Relaxed point defects in MoWO6 (P1)

Each is one defect in a periodic cell, named by the atoms that it adds and removes. Nearby atoms may have rearranged, and its site needn't be the most stable one. Unless it was free, the lattice is the bulk crystal's, which may come from another functional.

One interstitial Cu atom (CuMo9O54W9), relaxed in r2SCAN with the lattice free:
73
Lattice="-7.3195 -0.0692 -7.5756 3.6046 -6.3833 -7.5803 3.4901 -19.2095 -7.5856" pbc="T T T"
O -1.499 -20.61 -19.016
W -2.071 -22.289 -18.799
O -1.438 -17.913 -18.739
O 2.11 -24.276 -18.637
O -0.167 -22.958 -18.634
O -1.781 -15.751 -17.126
O 1.87 -22.053 -17.037
O -0.052 -19.493 -17.008
O -1.518 -17.884 -15.424
Mo -1.84 -15.817 -15.366
Mo 1.801 -22.12 -15.257
O 1.192 -17.952 -15.23
O -2.398 -11.578 -15.227
Mo 5.444 -22.709 -14.998
Mo -0.5 -19.248 -14.962
Mo 1.81 -16.333 -15.008
O -0.116 -15.627 -14.965
O -2.482 -14.227 -14.953
Mo -1.815 -9.944 -15.018
O -3.718 -9.256 -14.959
O 3.519 -21.976 -14.877
O 1.128 -20.551 -14.861
O -2.128 -16.361 -13.319
O 5.58 -22.611 -13.226
O -0.351 -18.971 -13.217
O 1.902 -16.217 -13.238
O -3.898 -12.651 -13.238
O -1.679 -9.827 -13.25
W -1.981 -16.133 -11.588
O -0.148 -15.635 -11.616
O -2.477 -14.273 -11.613
O -3.75 -9.249 -11.618
O 2.201 -14.151 -11.452
O -1.422 -7.752 -11.439
O -2.388 -11.509 -11.258
W 0.042 -19.227 -11.195
O 1.208 -17.878 -11.249
O 3.516 -16.451 -11.172
W 1.679 -15.84 -11.207
W -3.578 -12.83 -11.172
O 2.282 -11.456 -11.171
O -0.089 -10.065 -11.178
W -1.957 -9.443 -11.223
O 3.661 -13.045 -9.455
O -2.091 -9.51 -9.452
O 1.926 -9.315 -9.539
O 1.507 -15.882 -9.441
O 0.053 -6.682 -9.435
Cu -2.802 -4.839 -9.431
O -5.721 -3.136 -9.441
O -1.451 -5.083 -7.912
O -3.655 -3.741 -7.895
O 3.558 -16.48 -7.841
O 2.215 -11.447 -7.833
O -0.058 -10.09 -7.818
Mo 1.862 -9.377 -7.766
O 1.305 -5.104 -7.651
O 2.15 -14.196 -7.462
O -1.465 -7.809 -7.453
O -5.052 -1.419 -7.451
Mo 3.231 -12.826 -7.402
O 1.223 -7.778 -7.364
Mo -0.369 -6.454 -7.42
O 1.601 -9.909 -5.752
O -0.197 -6.171 -5.681
O -2.012 -3.527 -5.742
O 1.247 -7.818 -4.054
W 1.696 -9.763 -3.996
W -1.919 -3.394 -3.962
O -0.019 -2.797 -4.043
O -2.363 -1.419 -4.041
O 1.35 -5.067 -3.681
W 0.167 -6.403 -3.623
